Relaxed structures from a DFT study of these cases:
- a top Hf atom (originally bonded to 4 O and 3 Cl) carrying 1 HCOO (the surface has 1 Cl fewer) on chlorinated monoclinic HfO2(-111), with 9.2 Cl per nm²
- the reaction Hf* + 4 Cl* + 2 HCOOH(g) → Hf vacancy + HfCl2(HCOO)2(g) + 2 HCl(g) at a top Hf atom (originally bonded to 4 O and 3 Cl) on chlorinated monoclinic HfO2(-111), with 9.2 Cl per nm²
- the reaction Hf* + 4 Cl* → Hf vacancy + HfCl4(g) at a top Hf atom (originally bonded to 4 O and 3 Cl) on chlorinated monoclinic HfO2(-111), with 9.2 Cl per nm²
- the reaction Hf(HCOO)2* + 2 Cl* → Hf vacancy + HfCl2(HCOO)2(g) at a top Hf atom (originally bonded to 4 O and 3 Cl) on chlorinated monoclinic HfO2(-111), with 9.2 Cl per nm²
- the reaction Hf(HCOO)* + Cl* + HCOOH(g) → Hf(HCOO)2* + HCl(g) at a top Hf atom (originally bonded to 4 O and 3 Cl) on chlorinated monoclinic HfO2(-111), with 9.2 Cl per nm²
- a top Hf atom (originally bonded to 4 O and 3 Cl) carrying 2 HCOO (the surface has 2 Cl fewer) on chlorinated monoclinic HfO2(-111), with 9.2 Cl per nm²

They can include metastable forms and reference structures, such as a clean host or a free molecule. Learned potentials proposed many of the starting structures, and made any amorphous part.

A slab (2 C, 22 Cl, 2 H, 36 Hf and 64 O atoms), relaxed in r2SCAN+rVV10 with the first 42 atoms held:
126
Lattice="11.8704 0 0 -4.9449 11.0328 0 0 0 30" pbc="T T F"
Cl 4.511 2.11 6
Cl -1.092 5.788 6.001
Cl 5.171 9.465 6
Cl -0.351 2.509 6.469
Cl 5.913 6.187 6.468
Cl 0.31 9.863 6.469
Cl 7.944 3.608 6.684
Cl 2.34 7.286 6.684
Cl -3.265 10.963 6.684
Cl 7.888 0.628 6.99
Cl 2.283 4.305 6.99
Cl -3.322 7.982 6.99
O 10.39 0.469 8.192
Hf 9.594 2.335 8.177
O 4.785 4.146 8.191
Hf 3.989 6.012 8.177
O -0.821 7.824 8.192
Hf -1.616 9.69 8.177
Hf 3.752 2.41 8.281
Hf -1.853 6.087 8.281
Hf 4.413 9.765 8.281
O 4.139 0.48 8.472
O -1.466 4.158 8.473
O 4.799 7.835 8.473
Hf 6.124 0.074 8.667
Hf 0.519 3.752 8.666
Hf 6.784 7.429 8.666
O 1.78 2.051 8.759
O 8.045 5.729 8.76
O 2.44 9.406 8.759
Hf 0.452 0.42 8.874
Hf 6.717 4.098 8.874
Hf 1.112 7.775 8.874
O 5.896 2.092 9.122
O 0.29 5.77 9.121
O 6.556 9.447 9.121
O -0.585 2.196 9.509
O 5.681 5.873 9.509
O 0.076 9.551 9.509
O 8.383 2.891 9.671
O 2.777 6.569 9.671
O -2.828 10.246 9.671
O 3.767 2.939 10.375
O -1.865 6.596 10.404
O 4.442 10.278 10.395
O 6.625 0.198 10.737
O 0.998 3.867 10.74
O 7.287 7.552 10.745
O 0.223 0.269 10.993
O 6.498 3.973 10.977
O 0.88 7.646 10.992
Hf 5.434 2.031 11.264
Hf -0.169 5.711 11.297
Hf 6.126 9.352 11.257
O 4.836 7.761 11.381
O 4.201 0.41 11.461
O -1.422 4.084 11.489
Hf -0.278 2.299 11.618
Hf 5.978 5.977 11.559
Hf 0.378 9.657 11.614
Hf 8.52 3.48 11.711
Hf 2.907 7.165 11.741
Hf -2.682 10.828 11.679
O 9.663 1.672 11.847
O -1.548 9.049 11.817
Hf 8.386 0.073 11.943
O 4.078 5.373 11.886
Hf 2.782 3.784 11.951
Hf -2.777 7.42 12.016
O 1.773 1.827 12.263
O 2.425 9.192 12.263
O 7.95 5.522 12.367
O 7.236 1.928 12.499
O 1.611 5.605 12.492
O -3.944 9.274 12.555
O 4.489 2.853 12.854
O -1.121 6.547 12.895
O 5.162 10.132 12.89
O -0.179 2.734 13.619
O 0.512 10.101 13.626
O 8.883 3.567 13.809
O 3.065 7.31 13.828
O -2.291 11.01 13.781
Cl 5.852 6.877 13.915
O 2.444 3.72 14.047
O 3.108 10.99 14.085
O -3.185 7.357 14.215
Hf 1.545 1.732 14.38
Hf 2.12 9.038 14.392
O 0.266 0.098 14.513
O 6.475 3.842 14.525
Hf 7.833 5.357 14.524
Hf 7.628 1.991 14.626
Hf -3.355 9.386 14.647
Hf 1.993 5.698 14.699
Hf 5.237 10.699 14.779
Hf 4.522 3.277 14.861
O 0.071 5.073 14.916
O 0.878 7.518 14.898
O -1.419 8.979 14.913
O 5.747 1.445 15.041
Hf -1.092 6.929 15.037
O 9.749 1.511 15.084
Hf -1.303 3.541 15.119
Hf -0.637 10.964 15.147
O 3.307 1.75 15.393
O -2.31 5.28 15.479
O 3.849 5.107 15.633
O 3.836 9.349 15.865
Cl 6.628 9.014 16.309
O 6.922 5.849 16.366
Cl 0.427 2.489 16.625
Cl 1.08 9.959 16.686
Cl 8.33 2.978 16.881
Cl -2.541 10.584 16.874
C 4.001 8.772 17.017
O 3.869 7.567 17.177
Cl 1.637 5.71 17.319
Cl -1.386 7.259 17.431
Cl 4.992 3.216 17.534
Hf 4.089 5.479 17.643
C 7.001 6.175 17.573
H 4.236 9.424 17.864
H 7.973 6.429 18.012
O 5.969 6.229 18.296
Cl 3.504 5.189 19.903

A slab (2 C, 22 Cl, 2 H, 36 Hf and 64 O atoms), relaxed in r2SCAN+rVV10 with the first 42 atoms held:
126
Lattice="11.8704 0 0 -4.9449 11.0328 0 0 0 30" pbc="T T F"
Cl 4.511 2.11 6
Cl -1.092 5.788 6.001
Cl 5.171 9.465 6
Cl -0.351 2.509 6.469
Cl 5.913 6.187 6.468
Cl 0.31 9.863 6.469
Cl 7.944 3.608 6.684
Cl 2.34 7.286 6.684
Cl -3.265 10.963 6.684
Cl 7.888 0.628 6.99
Cl 2.283 4.305 6.99
Cl -3.322 7.982 6.99
O 10.39 0.469 8.192
Hf 9.594 2.335 8.177
O 4.785 4.146 8.191
Hf 3.989 6.012 8.177
O -0.821 7.824 8.192
Hf -1.616 9.69 8.177
Hf 3.752 2.41 8.281
Hf -1.853 6.087 8.281
Hf 4.413 9.765 8.281
O 4.139 0.48 8.472
O -1.466 4.158 8.473
O 4.799 7.835 8.473
Hf 6.124 0.074 8.667
Hf 0.519 3.752 8.666
Hf 6.784 7.429 8.666
O 1.78 2.051 8.759
O 8.045 5.729 8.76
O 2.44 9.406 8.759
Hf 0.452 0.42 8.874
Hf 6.717 4.098 8.874
Hf 1.112 7.775 8.874
O 5.896 2.092 9.122
O 0.29 5.77 9.121
O 6.556 9.447 9.121
O -0.585 2.196 9.509
O 5.681 5.873 9.509
O 0.076 9.551 9.509
O 8.383 2.891 9.671
O 2.777 6.569 9.671
O -2.828 10.246 9.671
O 3.77 2.936 10.37
O -1.868 6.596 10.407
O 4.443 10.278 10.401
O 6.629 0.201 10.736
O 0.998 3.87 10.737
O 7.287 7.547 10.75
O 0.223 0.271 10.994
O 6.501 3.973 10.979
O 0.877 7.645 10.99
Hf 5.44 2.026 11.257
Hf -0.173 5.71 11.293
Hf 6.128 9.354 11.263
O 4.197 0.412 11.449
O 4.841 7.762 11.394
O -1.425 4.083 11.482
Hf -0.28 2.302 11.62
Hf 5.977 5.977 11.564
Hf 0.374 9.661 11.608
Hf 8.521 3.479 11.717
Hf 2.905 7.169 11.732
Hf -2.685 10.83 11.68
O -1.551 9.047 11.823
O 9.667 1.672 11.852
Hf 2.782 3.785 11.942
O 4.073 5.376 11.875
Hf 8.394 0.069 11.954
Hf -2.78 7.418 12.022
O 1.769 1.832 12.259
O 2.422 9.2 12.253
O 7.943 5.521 12.385
O 7.245 1.921 12.505
O 1.599 5.604 12.495
O -3.949 9.274 12.553
O 4.497 2.858 12.84
O -1.121 6.529 12.904
O 5.168 10.129 12.904
O -0.171 2.768 13.622
O 0.492 10.115 13.611
O 8.89 3.566 13.815
O 3.048 7.302 13.801
O -2.297 11.02 13.773
Cl 5.825 6.834 13.949
O 2.455 3.734 14.028
O 3.115 10.975 14.111
O -3.189 7.359 14.211
Hf 1.546 1.745 14.378
Hf 2.095 9.046 14.371
O 0.268 0.113 14.512
O 6.494 3.839 14.534
Hf 7.83 5.362 14.546
Hf 7.65 1.985 14.627
Hf -3.357 9.394 14.648
Hf 1.977 5.718 14.674
Hf 4.546 3.257 14.84
Hf 5.258 10.674 14.806
O 0.85 7.538 14.851
O -1.428 8.98 14.939
O 5.753 1.446 14.993
O 0.109 5.088 15.021
Hf -1.098 6.938 15.034
O 9.77 1.499 15.073
Hf -1.3 3.536 15.136
Hf -0.645 10.979 15.139
O 3.311 1.767 15.386
O -2.293 5.288 15.462
O 3.776 5.025 15.703
Cl 3.845 9.017 16.19
Cl 6.735 8.989 16.314
O 6.968 5.844 16.432
Cl 0.462 2.517 16.628
Cl 1.003 10.047 16.703
Cl 8.417 3.001 16.869
O 2.017 6.207 16.94
Cl -2.527 10.627 16.876
Cl 5.181 3.155 17.47
Cl -1.267 7.192 17.465
C 6.791 6.192 17.61
Hf 3.868 5.23 17.684
C 2.04 7.081 17.897
H 1.203 7.771 18.012
O 5.654 6.149 18.183
H 7.635 6.561 18.204
O 3.029 7.059 18.654
Cl 2.547 4.048 19.222

A slab (2 C, 22 Cl, 2 H, 36 Hf and 64 O atoms), relaxed in r2SCAN+rVV10 with the first 42 atoms held:
126
Lattice="11.8704 0 0 -4.9449 11.0328 0 0 0 30" pbc="T T F"
Cl 4.511 2.11 6
Cl -1.092 5.788 6.001
Cl 5.171 9.465 6
Cl -0.351 2.509 6.469
Cl 5.913 6.187 6.468
Cl 0.31 9.863 6.469
Cl 7.944 3.608 6.684
Cl 2.34 7.286 6.684
Cl -3.265 10.963 6.684
Cl 7.888 0.628 6.99
Cl 2.283 4.305 6.99
Cl -3.322 7.982 6.99
O 10.39 0.469 8.192
Hf 9.594 2.335 8.177
O 4.785 4.146 8.191
Hf 3.989 6.012 8.177
O -0.821 7.824 8.192
Hf -1.616 9.69 8.177
Hf 3.752 2.41 8.281
Hf -1.853 6.087 8.281
Hf 4.413 9.765 8.281
O 4.139 0.48 8.472
O -1.466 4.158 8.473
O 4.799 7.835 8.473
Hf 6.124 0.074 8.667
Hf 0.519 3.752 8.666
Hf 6.784 7.429 8.666
O 1.78 2.051 8.759
O 8.045 5.729 8.76
O 2.44 9.406 8.759
Hf 0.452 0.42 8.874
Hf 6.717 4.098 8.874
Hf 1.112 7.775 8.874
O 5.896 2.092 9.122
O 0.29 5.77 9.121
O 6.556 9.447 9.121
O -0.585 2.196 9.509
O 5.681 5.873 9.509
O 0.076 9.551 9.509
O 8.383 2.891 9.671
O 2.777 6.569 9.671
O -2.828 10.246 9.671
O 3.778 2.914 10.366
O -1.868 6.595 10.41
O 4.443 10.287 10.423
O 6.636 0.203 10.745
O 1.002 3.863 10.729
O 7.284 7.554 10.762
O 0.223 0.272 10.997
O 6.498 3.965 10.978
O 0.884 7.65 10.989
Hf 5.464 2.01 11.254
Hf -0.189 5.714 11.285
Hf 6.107 9.373 11.316
O 4.838 7.759 11.382
O 4.204 0.412 11.469
O -1.425 4.089 11.478
Hf -0.276 2.301 11.62
Hf 5.978 5.975 11.554
Hf 0.384 9.667 11.613
Hf 8.524 3.482 11.708
Hf 2.917 7.181 11.7
Hf -2.683 10.824 11.683
O 9.67 1.69 11.846
O -1.548 9.048 11.819
Hf 2.792 3.755 11.916
O 4.061 5.366 11.853
Hf 8.438 0.059 12.01
Hf -2.778 7.426 12.032
O 1.768 1.819 12.268
O 2.423 9.212 12.262
O 7.937 5.529 12.365
O 7.254 1.92 12.521
O 1.598 5.58 12.47
O -3.947 9.282 12.565
O 4.506 2.847 12.836
O -1.089 6.546 12.915
O 5.149 10.119 12.965
O -0.146 2.806 13.611
O 0.481 10.068 13.635
O 3.03 7.291 13.747
O 8.855 3.637 13.804
O -2.312 11.011 13.79
Cl 5.791 6.786 13.93
O 2.482 3.711 14.017
O -3.19 7.346 14.187
O 3.09 10.973 14.198
Hf 1.51 1.72 14.397
Hf 2.119 9.041 14.38
Hf 7.822 5.372 14.522
Hf 1.969 5.693 14.532
O 0.234 0.109 14.596
Hf 7.62 2.013 14.624
O 6.451 3.854 14.56
Hf -3.386 9.38 14.656
Hf 4.5 3.241 14.821
O 9.75 1.605 14.882
O 5.708 1.455 14.989
O 0.119 5.1 15.023
O 0.942 7.491 15.013
O -1.435 8.959 14.962
Hf 5.201 10.751 15.015
Hf -1.317 3.562 15.117
Hf -1.064 6.941 15.084
Hf -0.664 10.956 15.153
O 3.283 1.753 15.404
O -2.32 5.324 15.501
O 3.705 5.141 15.702
O 3.796 8.933 15.748
Cl 6.737 8.742 16.206
O 6.772 5.733 16.457
Cl 0.445 2.564 16.619
Cl 1.081 10.03 16.677
Cl 8.401 3.017 16.847
Cl -2.55 10.585 16.89
C 3.769 8.575 16.982
Cl 9.903 0.051 17.441
O 4.32 7.529 17.368
Cl 5.076 3.138 17.528
Hf 4.46 5.473 17.492
Cl -1.125 7.15 17.501
C 7.162 5.902 17.66
H 3.21 9.173 17.699
H 8.222 6.066 17.885
O 6.294 5.888 18.569
Cl 2.597 5.342 18.856

A molecule (2 C, 2 Cl, 2 H, 1 Hf and 4 O atoms), relaxed in r2SCAN+rVV10:
11
pbc="F F F"
Hf -0.602 -0.318 0.599
Cl -2.588 0.676 1.287
Cl -0.514 -2.311 1.794
O 0.93 0.737 1.619
C 0.96 1.673 0.746
O 0.186 1.62 -0.238
H 1.662 2.504 0.876
O -1.187 -0.87 -1.365
C 0.012 -1.161 -1.711
O 0.94 -1.03 -0.879
H 0.203 -1.52 -2.728

A molecule (2 C, 2 Cl, 2 H, 1 Hf and 4 O atoms), relaxed in r2SCAN+rVV10:
11
pbc="F F F"
Hf -0.086 0.094 0.451
Cl -0.626 -1.759 1.759
Cl 0.088 2.341 1.044
O -2.296 0.452 0.309
C -2.216 0.228 -0.92
O -1.075 -0.057 -1.428
H -3.098 0.271 -1.569
O 1.514 -0.418 -0.858
C 2.375 -0.4 0.09
O 1.996 -0.128 1.252
H 3.425 -0.623 -0.131
